Relaxed point defects in InNaCdI2Br2 (Pnma)

Each is one defect in a periodic cell, named by the atoms that it adds and removes. Nearby atoms may have rearranged, and its site needn't be the most stable one. Unless it was free, the lattice is the bulk crystal's, which may come from another functional.

I in place of one In atom (Br24Cd12I25In11Na12, charge -2), loosely relaxed in r2SCAN:
84
Lattice="0 -13.0068 0 -14.0981 0 0 0 0 -15.5162" pbc="T T T"
Br -5.415 -11.937 -15.251
Br -5.408 -7.57 -15.24
Br -5.394 -3.26 -15.248
Na -8.135 -11.934 -14.072
I -1.236 -11.934 -14.057
Na -8.127 -7.577 -14.069
I -1.191 -7.48 -14.101
Na -8.101 -3.252 -14.071
I -1.213 -3.314 -14.133
Cd -13.332 -9.796 -13.595
Cd -13.326 -1.032 -13.597
Cd -13.2 -5.405 -13.541
In -4.157 -9.775 -13.414
In -4.177 -1.074 -13.367
In -4.244 -5.419 -13.321
I -11.244 -11.921 -12.977
I -11.245 -3.243 -12.981
I -11.239 -7.562 -12.936
Br -7.219 -9.762 -12.344
Br -7.231 -5.41 -12.31
Br -7.206 -1.083 -12.309
Br -0.066 -9.701 -10.973
Br -0.083 -1.141 -10.955
Br -0.082 -5.366 -10.936
I -4.342 -7.577 -10.275
I -4.35 -11.914 -10.248
I -4.329 -3.254 -10.243
In -11.289 -9.732 -9.982
In -11.296 -1.12 -9.959
In -11.236 -5.387 -9.941
Cd -6.364 -9.732 -9.761
Cd -6.312 -5.418 -9.691
Cd -6.322 -1.089 -9.7
Na -1.09 -11.96 -9.193
Na -0.956 -7.447 -9.213
I -8.418 -11.932 -9.075
I -8.437 -7.529 -9.128
I -8.399 -3.263 -9.086
Na -0.97 -3.308 -9.15
Br -12.448 -11.94 -8.083
Br -12.361 -7.537 -8.012
Br -12.374 -3.279 -7.966
Br -1.586 -9.592 -7.564
Br -1.667 -1.228 -7.393
Br -1.745 -5.383 -7.242
I -5.924 -9.658 -6.841
I -5.834 -1.105 -6.751
I -5.78 -5.416 -6.725
Na -13.129 -9.798 -6.198
Na -13.166 -1.054 -6.153
Cd -7.864 -11.936 -6.088
Cd -7.886 -7.544 -6.099
Na -13.211 -5.47 -6.061
Cd -7.826 -3.249 -6.091
I -9.841 -9.75 -5.512
I -9.816 -5.406 -5.493
I -9.84 -1.097 -5.508
In -2.754 -3.163 -5.404
In -2.938 -8.364 -5.28
I -3.462 -11.643 -5.052
Br -13.923 -7.741 -4.283
Br -13.874 -3.209 -4.286
Br -13.31 -11.92 -4.151
Br -6.883 -7.593 -3.488
Br -6.903 -3.258 -3.468
Br -7.095 -11.929 -3.448
Cd -1.576 -11.907 -3.049
In -10.067 -11.924 -2.385
In -9.893 -7.637 -2.391
In -9.916 -3.214 -2.389
I -2.547 -5.428 -2.166
I -2.688 -1.228 -1.852
Na -5.992 -9.779 -1.758
Na -5.977 -5.423 -1.702
Na -6.024 -1.078 -1.735
I -2.638 -9.638 -1.626
Cd -0.545 -7.573 -1.626
Cd -0.562 -3.26 -1.619
I -12.621 -5.419 -1.028
I -12.612 -9.617 -0.902
I -12.644 -1.203 -0.935
Br -8.661 -9.749 -0.509
Br -8.686 -5.42 -0.515
Br -8.685 -1.095 -0.499

I in place of one In atom (Br24Cd12I25In11Na12, charge +1, atomic moments summing to 0.7 μB), loosely relaxed in r2SCAN:
84
Lattice="0 -13.0068 0 -14.0981 0 0 0 0 -15.5162" pbc="T T T"
Br -5.378 -7.617 -15.265
Br -5.36 -3.376 -15.305
Br -5.376 -11.974 -15.245
I -1.275 -11.883 -14.356
I -1.318 -3.289 -14.338
Na -8.112 -11.973 -14.092
Na -8.112 -7.651 -14.071
I -1.393 -7.6 -14.133
Na -8.086 -3.346 -14.074
Cd -13.379 -5.412 -13.581
Cd -13.294 -1.046 -13.634
Cd -13.401 -9.803 -13.443
In -4.335 -9.815 -13.26
In -4.299 -1.144 -13.315
In -4.348 -5.473 -13.25
I -11.439 -7.6 -13.005
I -11.394 -3.299 -12.963
I -11.331 -11.896 -12.946
Br -7.286 -9.813 -12.276
Br -7.276 -5.502 -12.27
Br -7.275 -1.164 -12.32
Br -0.249 -1.02 -11.137
Br -0.283 -5.554 -11.009
Br -0.381 -9.791 -10.884
I -4.415 -12.008 -10.282
I -4.38 -7.687 -10.212
I -4.365 -3.334 -10.24
In -11.335 -5.506 -10.03
In -11.329 -1.029 -10.019
In -11.451 -9.752 -9.877
Cd -6.41 -9.841 -9.662
Na -1.083 -3.266 -9.671
Cd -6.412 -1.173 -9.723
Cd -6.354 -5.5 -9.64
Na -1.269 -12.076 -9.244
Na -1.261 -7.571 -9.159
I -8.476 -11.992 -9.056
I -8.439 -3.357 -9.061
I -8.437 -7.645 -9.02
Br -12.478 -3.249 -8.245
Br -12.693 -11.889 -8.06
Br -12.693 -7.61 -7.975
Br -1.515 -1.498 -7.518
Br -1.587 -5.115 -7.047
I -5.842 -1.186 -6.797
I -5.852 -9.872 -6.73
I -5.702 -5.512 -6.697
Br -2.284 -8.724 -6.469
Na -12.714 -5.206 -6.238
Cd -7.863 -11.971 -6.071
I -2.609 -12.036 -6.134
Na -13.216 -9.82 -6.06
Cd -7.764 -7.698 -6.085
Cd -7.758 -3.336 -6.098
Na -13.058 -1.043 -6.088
I -9.842 -9.798 -5.499
I -9.695 -5.476 -5.459
I -9.786 -1.164 -5.504
In -3.059 -2.59 -5.199
In -1.781 -6.717 -5.062
Br -13.503 -7.367 -4.255
Br -13.909 -3.252 -4.281
Br -13.258 -11.926 -4.112
Br -6.86 -12 -3.476
Br -6.849 -3.304 -3.458
Br -6.908 -7.681 -3.443
I -2.891 -5.611 -2.847
In -9.815 -11.956 -2.516
I -2.44 -9.647 -2.445
In -9.823 -7.685 -2.436
In -9.802 -3.257 -2.443
I -2.557 -1.031 -2.171
Cd -0.547 -11.849 -1.818
Na -6.001 -9.825 -1.668
Cd -0.455 -3.005 -1.658
Na -6.028 -1.14 -1.651
Na -6.23 -5.517 -1.637
Cd -0.541 -7.804 -1.363
I -12.887 -5.453 -1.055
I -12.529 -1.056 -0.955
I -12.556 -9.756 -0.912
Br -8.68 -9.787 -0.496
Br -8.682 -1.171 -0.478
Br -8.852 -5.486 -0.443

Na in place of one Br atom (Br23Cd12I24In12Na13, charge +2), loosely relaxed in r2SCAN:
84
Lattice="0 -13.0068 0 -14.0981 0 0 0 0 -15.5162" pbc="T T T"
Br -5.306 -11.925 -15.328
Br -5.313 -7.465 -14.994
Br -5.304 -3.381 -14.992
I -1.289 -7.594 -14.343
I -1.293 -3.247 -14.343
I -1.329 -11.918 -14.226
Na -8.034 -11.924 -14.123
Na -8.067 -7.557 -13.969
Na -8.059 -3.281 -13.978
Cd -13.324 -5.416 -13.7
Cd -13.36 -9.74 -13.58
Cd -13.354 -1.097 -13.576
In -4.223 -9.758 -13.162
I -11.351 -7.6 -13.17
I -11.342 -3.243 -13.16
In -4.218 -1.084 -13.162
I -11.377 -11.914 -13.134
In -4.104 -5.422 -13.012
Br -7.205 -9.762 -12.304
Br -7.203 -1.083 -12.305
Br -7.187 -5.421 -12.14
Br -0.156 -5.419 -11.096
Br -0.218 -9.731 -11.028
Br -0.218 -1.1 -11.023
I -4.343 -11.924 -10.147
In -11.337 -9.709 -10.076
I -4.287 -7.622 -10.121
In -11.3 -5.418 -10.076
I -4.282 -3.231 -10.121
In -11.337 -1.123 -10.077
Cd -6.29 -9.728 -9.698
Cd -6.288 -1.126 -9.699
Cd -6.278 -5.427 -9.58
I -8.416 -11.921 -9.289
Na -1.006 -11.919 -9.277
Na -1.023 -7.552 -9.264
Na -1.018 -3.283 -9.264
I -8.317 -7.642 -8.911
I -8.319 -3.209 -8.909
Br -12.383 -11.919 -8.081
Br -12.406 -7.574 -8.092
Br -12.403 -3.261 -8.095
Br -1.697 -9.779 -7.351
Br -1.691 -1.056 -7.356
Br -1.631 -5.415 -7.308
I -5.606 -5.423 -6.653
I -5.744 -9.861 -6.618
I -5.731 -0.984 -6.622
Cd -7.915 -11.92 -6.535
Na -13.114 -9.729 -6.246
Na -13.108 -1.107 -6.249
Na -13.031 -5.416 -6.142
Cd -7.635 -7.551 -5.983
Cd -7.626 -3.287 -5.985
In -2.899 -11.921 -5.549
In -2.771 -7.571 -5.418
I -9.638 -5.414 -5.415
In -2.771 -3.254 -5.423
I -9.579 -9.82 -5.28
I -9.567 -1.007 -5.265
Br -13.911 -7.609 -4.374
Br -13.91 -3.22 -4.371
Br -13.897 -11.926 -4.322
Br -6.709 -7.611 -3.373
Br -6.704 -3.231 -3.375
In -11.408 -11.92 -2.898
Na -8.392 -11.925 -2.596
I -2.713 -9.719 -2.406
In -9.717 -7.569 -2.379
I -2.748 -5.412 -2.387
In -9.713 -3.271 -2.378
I -2.702 -1.113 -2.4
Cd -0.749 -7.496 -1.783
Cd -0.744 -3.332 -1.778
Cd -0.965 -11.916 -1.596
Na -5.932 -5.419 -1.531
Na -5.705 -9.486 -1.345
Na -5.697 -1.363 -1.344
I -12.749 -5.414 -1.156
I -12.841 -9.73 -1.087
I -12.833 -1.109 -1.088
Br -8.535 -9.83 -0.676
Br -8.531 -1.01 -0.674
Br -8.658 -5.419 -0.436

Na in place of one Br atom (Br23Cd12I24In12Na13, charge +1, atomic moments summing to 0.5 μB), relaxed in r2SCAN:
84
Lattice="0 -13.0068 0 -14.0981 0 0 0 0 -15.5162" pbc="T T T"
Br -5.281 -11.921 -15.315
Br -5.295 -7.492 -14.986
Br -5.292 -3.345 -14.984
I -1.285 -7.606 -14.369
I -1.277 -3.228 -14.369
I -1.31 -11.922 -14.279
Na -8.009 -11.923 -14.141
Na -8.034 -7.592 -13.966
Na -8.034 -3.245 -13.965
Cd -13.315 -5.419 -13.725
Cd -13.34 -9.745 -13.615
Cd -13.339 -1.09 -13.614
I -11.359 -11.924 -13.167
I -11.334 -7.601 -13.182
I -11.335 -3.235 -13.18
In -4.235 -9.767 -13.113
In -4.224 -1.066 -13.115
In -4.109 -5.421 -13.004
Br -7.209 -9.803 -12.244
Br -7.167 -5.42 -12.155
Br -7.2 -1.036 -12.248
Br -0.185 -9.742 -11.052
Br -0.158 -5.416 -11.134
Br -0.187 -1.088 -11.054
I -4.295 -3.232 -10.153
I -4.302 -11.926 -10.095
In -11.281 -9.747 -10.058
I -4.295 -7.61 -10.148
In -11.282 -5.418 -10.097
In -11.282 -1.086 -10.059
Cd -6.314 -9.754 -9.597
Cd -6.299 -5.422 -9.566
Cd -6.311 -1.086 -9.601
Na -0.998 -11.921 -9.292
Na -1.037 -7.558 -9.315
Na -1.034 -3.268 -9.316
I -8.339 -11.919 -8.92
I -8.354 -7.613 -8.94
I -8.349 -3.228 -8.94
Br -12.424 -7.563 -8.154
Br -12.424 -3.274 -8.155
Br -12.395 -11.921 -8.1
Br -1.645 -9.769 -7.354
Br -1.639 -5.415 -7.375
Br -1.644 -1.066 -7.354
I -5.653 -9.675 -6.637
I -5.687 -5.419 -6.645
I -5.651 -1.178 -6.637
Na -13.04 -9.701 -6.239
Na -13.034 -5.42 -6.175
Na -13.037 -1.137 -6.238
Cd -7.724 -11.931 -5.963
Cd -7.733 -7.594 -5.973
Cd -7.732 -3.255 -5.977
In -2.942 -11.922 -5.611
In -2.808 -7.562 -5.46
In -2.809 -3.274 -5.462
I -9.696 -5.418 -5.408
I -9.839 -9.637 -5.297
I -9.836 -1.217 -5.298
Br -13.883 -11.923 -4.35
Br -13.917 -7.59 -4.392
Br -13.918 -3.248 -4.391
Br -6.755 -7.597 -3.352
Br -6.757 -3.238 -3.355
In -11.324 -11.918 -2.994
Na -8.264 -11.921 -2.729
I -2.712 -9.732 -2.437
In -9.743 -7.571 -2.362
I -2.761 -5.42 -2.367
In -9.744 -3.269 -2.359
I -2.705 -1.105 -2.428
Cd -0.754 -7.512 -1.811
Cd -0.752 -3.327 -1.809
Cd -0.92 -11.919 -1.659
Na -5.968 -5.417 -1.51
Na -5.712 -9.491 -1.361
Na -5.708 -1.347 -1.359
I -12.768 -5.414 -1.167
I -12.823 -9.734 -1.125
I -12.821 -1.106 -1.122
Br -8.528 -9.875 -0.707
Br -8.528 -0.962 -0.707
Br -8.638 -5.418 -0.342

Na in place of one I atom (Br24Cd12I23In12Na13, charge +2), loosely relaxed in r2SCAN:
84
Lattice="0 -13.0068 0 -14.0981 0 0 0 0 -15.5162" pbc="T T T"
Br -5.377 -11.906 -15.054
Br -5.381 -3.223 -15.097
Br -5.371 -7.549 -15.046
I -1.381 -11.907 -14.417
I -1.361 -7.591 -14.368
I -1.36 -3.254 -14.437
Cd -13.477 -1.076 -13.97
Na -8.055 -11.891 -13.905
Na -8.05 -3.221 -13.901
Cd -13.419 -9.722 -13.773
Na -8.059 -7.538 -13.832
Cd -13.422 -5.454 -13.758
I -11.421 -11.956 -13.3
I -11.409 -3.215 -13.307
In -4.218 -9.747 -13.202
In -4.169 -5.37 -13.229
In -4.229 -1.053 -13.224
I -11.396 -7.582 -13.131
Br -7.13 -5.353 -12.095
Br -7.25 -9.765 -12.027
Br -7.292 -1.021 -12.032
Br -0.247 -1.093 -11.252
Br -0.139 -9.796 -11.129
Br -0.149 -5.363 -11.121
In -11.527 -1.112 -10.869
In -11.311 -9.738 -10.195
I -4.086 -7.502 -10.172
In -11.293 -5.389 -10.158
I -4.4 -11.899 -10.08
I -4.147 -3.324 -10.106
Cd -6.058 -9.494 -9.617
Cd -6.044 -1.27 -9.642
Cd -6.175 -5.466 -9.544
Na -0.991 -11.951 -9.317
Na -0.919 -7.581 -9.319
Na -0.958 -3.224 -9.267
I -8.29 -7.55 -8.934
I -8.317 -3.167 -8.904
Br -12.335 -12.019 -8.169
Br -12.313 -7.59 -8.235
Br -12.368 -3.143 -8.13
Na -10.384 -1.077 -8.001
Br -1.615 -9.771 -7.443
Br -1.589 -5.416 -7.384
Br -1.803 -1.056 -7.447
I -5.779 -9.765 -6.696
I -5.89 -0.898 -6.687
I -5.678 -5.389 -6.621
Na -13.034 -9.759 -6.271
Na -12.992 -5.421 -6.236
Na -13.369 -1.078 -6.15
Cd -7.782 -7.53 -5.959
Cd -7.72 -3.263 -5.895
Cd -7.666 -11.81 -5.552
I -9.71 -9.791 -5.541
In -2.71 -7.595 -5.473
In -2.813 -11.851 -5.447
I -9.742 -5.376 -5.418
In -2.803 -3.293 -5.44
I -9.692 -1.014 -5.102
Br -13.951 -11.861 -4.46
Br -13.881 -7.598 -4.468
Br -13.947 -3.303 -4.45
Br -6.855 -7.586 -3.374
Br -6.801 -3.23 -3.332
Br -6.726 -11.849 -3.104
I -2.744 -9.726 -2.387
I -2.746 -5.443 -2.424
I -2.744 -1.081 -2.428
In -9.804 -7.573 -2.273
In -9.802 -3.284 -2.217
In -9.854 -11.837 -2.094
Cd -0.792 -11.906 -1.864
Cd -0.737 -7.585 -1.861
Cd -0.787 -3.276 -1.864
Na -5.964 -5.422 -1.553
Na -5.95 -1.106 -1.495
Na -5.956 -9.637 -1.448
I -12.807 -1.078 -1.32
I -12.804 -9.743 -1.188
I -12.796 -5.439 -1.189
Br -8.685 -9.683 -0.262
Br -8.67 -5.429 -0.339
Br -8.693 -1.062 -0.328

Na in place of one I atom (Br24Cd12I23In12Na13, charge +4), loosely relaxed in r2SCAN:
84
Lattice="0 -13.0068 0 -14.0981 0 0 0 0 -15.5162" pbc="T T T"
Br -5.256 -11.917 -15.136
Br -5.4 -7.642 -15.055
Br -5.392 -3.197 -15.053
I -1.349 -7.627 -14.528
I -1.353 -3.208 -14.522
Na -7.929 -11.92 -14.151
I -1.377 -11.922 -14.247
Na -8.122 -7.592 -13.87
Na -8.112 -3.248 -13.877
Cd -13.395 -5.414 -13.772
Cd -13.404 -9.689 -13.69
Cd -13.406 -1.153 -13.684
I -11.46 -11.926 -13.23
In -4.234 -9.75 -13.169
In -4.235 -5.419 -13.199
In -4.239 -1.082 -13.16
I -11.427 -7.582 -13.113
I -11.422 -3.258 -13.108
Br -7.196 -5.42 -12.125
Br -7.495 -9.916 -11.933
Br -7.456 -0.936 -11.944
Br -0.255 -5.43 -11.224
Br -0.284 -9.727 -11.059
Br -0.284 -1.125 -11.052
Na -9.275 -11.952 -10.954
In -11.316 -5.43 -10.195
I -4.494 -11.916 -10.062
In -11.534 -9.611 -10.113
I -4.258 -7.514 -10.138
I -4.245 -3.333 -10.131
In -11.538 -1.25 -10.109
Cd -6.165 -9.523 -9.542
Cd -6.418 -5.418 -9.52
Cd -6.134 -1.308 -9.532
Na -1.115 -7.466 -9.413
Na -1.109 -3.401 -9.412
Na -1.066 -11.926 -9.27
I -8.423 -7.624 -8.896
I -8.406 -3.203 -8.901
Br -12.441 -11.932 -8.191
Br -12.569 -7.631 -8.227
Br -12.566 -3.226 -8.225
Br -1.668 -5.438 -7.335
Br -1.781 -10.093 -6.882
Br -1.783 -0.771 -6.886
I -5.883 -9.864 -6.649
I -5.752 -5.425 -6.637
I -5.859 -0.977 -6.64
Na -12.834 -9.728 -6.244
Na -13.021 -5.428 -6.205
Na -12.83 -1.13 -6.243
Cd -7.818 -7.572 -5.93
Cd -7.799 -3.269 -5.936
Cd -7.783 -11.924 -5.594
I -9.76 -9.785 -5.358
I -9.793 -5.413 -5.392
I -9.749 -1.058 -5.382
In -2.899 -7.435 -5.314
In -2.897 -3.443 -5.318
In -1.805 -11.943 -4.978
Br -13.909 -7.613 -4.461
Br -13.898 -3.247 -4.465
Br -13.391 -11.935 -4.342
Br -6.791 -7.581 -3.364
Br -6.787 -3.255 -3.365
Br -6.824 -11.923 -3.126
I -2.626 -10.032 -2.878
I -2.612 -0.86 -2.864
I -2.614 -5.425 -2.388
In -9.725 -7.558 -2.324
In -9.717 -3.271 -2.326
In -9.868 -11.927 -2.186
Cd -0.484 -3.359 -1.858
Cd -0.453 -7.451 -1.848
Cd -0.638 -11.924 -1.489
Na -6.113 -9.692 -1.47
Na -6.01 -5.419 -1.506
Na -6.097 -1.144 -1.473
I -12.778 -9.761 -1.153
I -12.581 -5.401 -1.136
I -12.775 -1.074 -1.146
Br -8.772 -9.734 -0.292
Br -8.672 -5.415 -0.34
Br -8.76 -1.103 -0.29

Na in place of one I atom (Br24Cd12I23In12Na13, charge -2), loosely relaxed in r2SCAN:
84
Lattice="0 -13.0068 0 -14.0981 0 0 0 0 -15.5162" pbc="T T T"
Br -5.338 -11.908 -15.28
Br -5.394 -3.251 -15.322
Br -5.41 -7.463 -15.158
I -1.3 -11.883 -14.453
I -1.346 -7.593 -14.352
I -1.297 -3.221 -14.43
Na -7.975 -11.826 -14.062
Na -7.972 -3.21 -14.022
Cd -13.374 -1.038 -13.935
Cd -13.36 -9.709 -13.778
Na -8.007 -7.611 -13.848
Cd -13.415 -5.459 -13.733
In -4.17 -1.064 -13.436
I -11.358 -11.923 -13.304
I -11.347 -3.234 -13.317
I -11.343 -7.56 -13.163
In -4.289 -5.351 -13.111
In -4.511 -9.624 -12.918
Br -7.147 -1.022 -12.388
Br -7.36 -9.818 -12.145
Br -7.263 -5.312 -12.089
Br -0.052 -1.117 -11.227
Br -14.036 -9.744 -11.116
Br -0.078 -5.336 -11.144
I -3.438 -11.978 -10.841
In -11.325 -1.306 -10.633
I -4.161 -7.407 -10.286
In -11.047 -9.616 -10.205
I -4.34 -3.112 -10.104
In -10.983 -5.361 -10.003
Cd -5.885 -0.399 -10.015
Na -1.041 -7.538 -9.461
Cd -6.144 -5.431 -9.523
Na -1.113 -3.23 -9.372
Na -0.755 -11.924 -9.316
I -8.326 -7.44 -8.867
I -8.335 -3.158 -8.722
Br -12.354 -7.547 -8.288
Br -12.401 -3.147 -8.248
Br -12.144 -11.951 -8.142
Cd -6.901 -12.072 -7.971
Na -9.727 -0.493 -7.967
Br -1.534 -9.745 -7.486
Br -1.557 -5.424 -7.473
Br -1.614 -1.033 -7.423
I -5.533 -9.602 -6.611
I -5.634 -5.41 -6.535
Na -13.025 -9.694 -6.259
Na -12.976 -5.398 -6.261
Na -13.11 -1.086 -6.168
Cd -7.713 -7.65 -6.014
I -5.517 -1.26 -6.013
Cd -7.702 -3.231 -5.86
Cd -8.363 -11.754 -5.728
In -2.915 -11.862 -5.57
In -2.826 -7.602 -5.596
In -2.838 -3.272 -5.518
I -9.749 -5.385 -5.366
I -10.053 -9.429 -5.135
I -10.08 -1.262 -4.986
Br -13.91 -11.856 -4.464
Br -13.879 -7.543 -4.451
Br -13.833 -3.297 -4.425
Br -6.934 -7.553 -3.342
Br -7.094 -11.788 -3.24
Br -7.07 -3.348 -3.182
I -2.724 -1.072 -2.457
I -2.761 -9.72 -2.444
I -2.757 -5.42 -2.4
In -9.891 -7.461 -2.294
In -9.95 -11.844 -2.219
In -9.972 -3.358 -2.22
Cd -0.787 -11.885 -1.895
Cd -0.793 -7.572 -1.871
Cd -0.795 -3.259 -1.893
Na -6.142 -1.035 -1.631
Na -6.077 -9.667 -1.501
Na -6.126 -5.455 -1.503
I -12.815 -1.072 -1.296
I -12.828 -9.69 -1.204
I -12.851 -5.433 -1.15
Br -8.788 -9.653 -0.373
Br -8.81 -1.052 -0.397
Br -8.766 -5.433 -0.201

Na in place of one I atom (Br24Cd12I23In12Na13, charge -4), relaxed in r2SCAN:
84
Lattice="0 -13.0068 0 -14.0981 0 0 0 0 -15.5162" pbc="T T T"
Br -5.334 -11.926 -15.176
Br -5.372 -7.539 -15.224
Br -5.37 -3.292 -15.214
I -1.345 -11.928 -14.332
I -1.356 -7.664 -14.324
I -1.356 -3.205 -14.33
Na -8.082 -11.924 -14.221
Na -8.049 -7.592 -14.109
Na -8.046 -3.246 -14.107
Cd -13.381 -1.068 -13.769
Cd -13.371 -9.788 -13.75
Cd -13.438 -5.442 -13.639
I -11.366 -11.935 -13.169
I -11.367 -7.608 -13.144
I -11.373 -3.256 -13.143
In -4.291 -5.428 -13.042
In -4.511 -9.756 -12.911
In -4.53 -1.065 -12.909
Br -7.455 -9.767 -12.458
Br -7.478 -1.07 -12.446
Br -7.286 -5.419 -12.174
Br -0.01 -9.734 -11.067
Br -0.225 -5.432 -11.109
Br -0.056 -1.133 -11.077
I -3.707 -11.884 -10.488
In -11.315 -1.435 -10.268
In -11.21 -9.49 -10.208
I -4.311 -7.54 -10.189
I -4.314 -3.299 -10.188
In -10.795 -5.436 -9.926
Cd -6.224 -5.416 -9.545
Na -1.161 -7.587 -9.361
Na -1.187 -3.29 -9.359
Na -0.888 -11.923 -9.262
Cd -6.833 -10.467 -9.338
Cd -6.616 -0.45 -9.324
Na -9.38 -12.143 -8.832
I -8.397 -7.421 -8.816
I -8.433 -3.379 -8.816
Br -12.423 -7.591 -8.218
Br -12.462 -3.272 -8.23
Br -12.181 -11.937 -8.15
Br -1.572 -5.437 -7.437
Br -1.517 -9.736 -7.316
Br -1.533 -1.111 -7.324
Cd -7.612 -11.914 -6.527
I -5.682 -5.417 -6.518
I -5.37 -9.477 -6.268
Na -12.943 -9.717 -6.154
Na -13.002 -5.424 -6.201
I -5.36 -1.37 -6.186
Na -12.963 -1.136 -6.154
Cd -7.7 -7.684 -5.93
Cd -7.71 -3.156 -5.931
In -2.96 -11.925 -5.514
In -2.832 -7.554 -5.441
I -9.764 -5.422 -5.376
In -2.842 -3.297 -5.423
I -9.899 -9.532 -5.197
I -9.915 -1.31 -5.205
Br -13.832 -11.928 -4.419
Br -13.716 -7.549 -4.325
Br -13.715 -3.303 -4.324
Br -6.814 -11.916 -3.274
Br -6.992 -7.506 -3.24
Br -7.004 -3.336 -3.23
In -9.672 -11.926 -2.688
In -9.987 -7.55 -2.47
In -9.987 -3.302 -2.467
I -2.698 -9.758 -2.42
I -2.688 -1.101 -2.416
I -2.697 -5.423 -2.28
Cd -0.716 -11.927 -1.835
Cd -0.725 -7.597 -1.799
Cd -0.719 -3.257 -1.8
Na -6.079 -9.756 -1.534
Na -6.081 -1.081 -1.538
Na -6.17 -5.417 -1.445
I -12.76 -9.771 -1.166
I -12.764 -1.08 -1.179
I -12.794 -5.422 -1.039
Br -8.826 -9.721 -0.553
Br -8.827 -1.121 -0.553
Br -8.838 -5.419 -0.296

Na in place of one I atom (Br24Cd12I23In12Na13, charge +1, atomic moments summing to 0.5 μB), loosely relaxed in r2SCAN:
84
Lattice="0 -13.0068 0 -14.0981 0 0 0 0 -15.5162" pbc="T T T"
Br -5.395 -11.911 -15.101
Br -5.355 -7.639 -15.068
Br -5.347 -3.176 -15.085
I -1.359 -11.893 -14.448
I -1.354 -7.588 -14.37
I -1.357 -3.229 -14.422
Cd -13.448 -1.059 -13.955
Na -8.064 -11.917 -13.92
Na -8 -3.196 -13.873
Cd -13.403 -9.713 -13.793
Na -8.028 -7.6 -13.843
Cd -13.419 -5.431 -13.765
I -11.42 -11.931 -13.3
In -4.174 -5.4 -13.261
I -11.4 -3.198 -13.285
In -4.231 -9.789 -13.197
In -4.23 -1.029 -13.198
I -11.396 -7.575 -13.147
Br -7.122 -5.387 -12.089
Br -7.221 -9.806 -11.999
Br -7.215 -1.015 -11.992
Br -0.217 -1.064 -11.235
Br -0.14 -9.777 -11.142
Br -0.14 -5.352 -11.13
In -11.492 -1.112 -10.764
In -11.299 -9.702 -10.202
I -4.099 -7.518 -10.213
In -11.261 -5.372 -10.165
I -4.116 -3.364 -10.177
I -4.394 -11.915 -9.976
Cd -6.063 -9.51 -9.545
Cd -6.197 -5.478 -9.53
Cd -6.001 -1.322 -9.535
Na -0.96 -11.923 -9.302
Na -0.943 -7.57 -9.334
Na -0.937 -3.205 -9.282
I -8.327 -7.585 -8.942
I -8.329 -3.166 -8.915
Br -12.334 -7.55 -8.26
Br -12.293 -11.967 -8.157
Br -12.3 -3.07 -8.186
Na -10.173 -0.853 -7.911
Br -1.586 -9.747 -7.431
Br -1.574 -5.394 -7.418
Br -1.709 -1.056 -7.432
I -5.76 -9.69 -6.663
I -5.697 -5.432 -6.635
I -5.734 -1.141 -6.613
Na -12.979 -5.385 -6.256
Na -12.982 -9.708 -6.24
Na -13.24 -1.08 -6.124
Cd -7.975 -11.883 -5.99
Cd -7.815 -7.604 -5.924
Cd -7.731 -3.251 -5.844
In -2.843 -11.852 -5.49
In -2.74 -7.575 -5.494
In -2.847 -3.273 -5.481
I -9.728 -5.4 -5.438
I -9.895 -9.588 -5.224
I -9.916 -1.267 -4.963
Br -13.962 -11.853 -4.479
Br -13.896 -7.549 -4.472
Br -13.96 -3.296 -4.462
Br -6.885 -11.889 -3.363
Br -6.846 -7.55 -3.329
Br -6.811 -3.287 -3.266
I -2.758 -9.723 -2.416
I -2.759 -5.429 -2.399
I -2.76 -1.068 -2.444
In -9.791 -11.867 -2.266
In -9.803 -7.537 -2.253
In -9.805 -3.344 -2.143
Cd -0.789 -11.894 -1.892
Cd -0.748 -7.579 -1.874
Cd -0.798 -3.251 -1.876
Na -6.037 -9.747 -1.561
Na -6.026 -1.04 -1.566
Na -5.976 -5.431 -1.487
I -12.812 -1.074 -1.319
I -12.797 -9.726 -1.21
I -12.818 -5.418 -1.187
Br -8.699 -9.712 -0.295
Br -8.701 -1.08 -0.317
Br -8.62 -5.426 -0.201
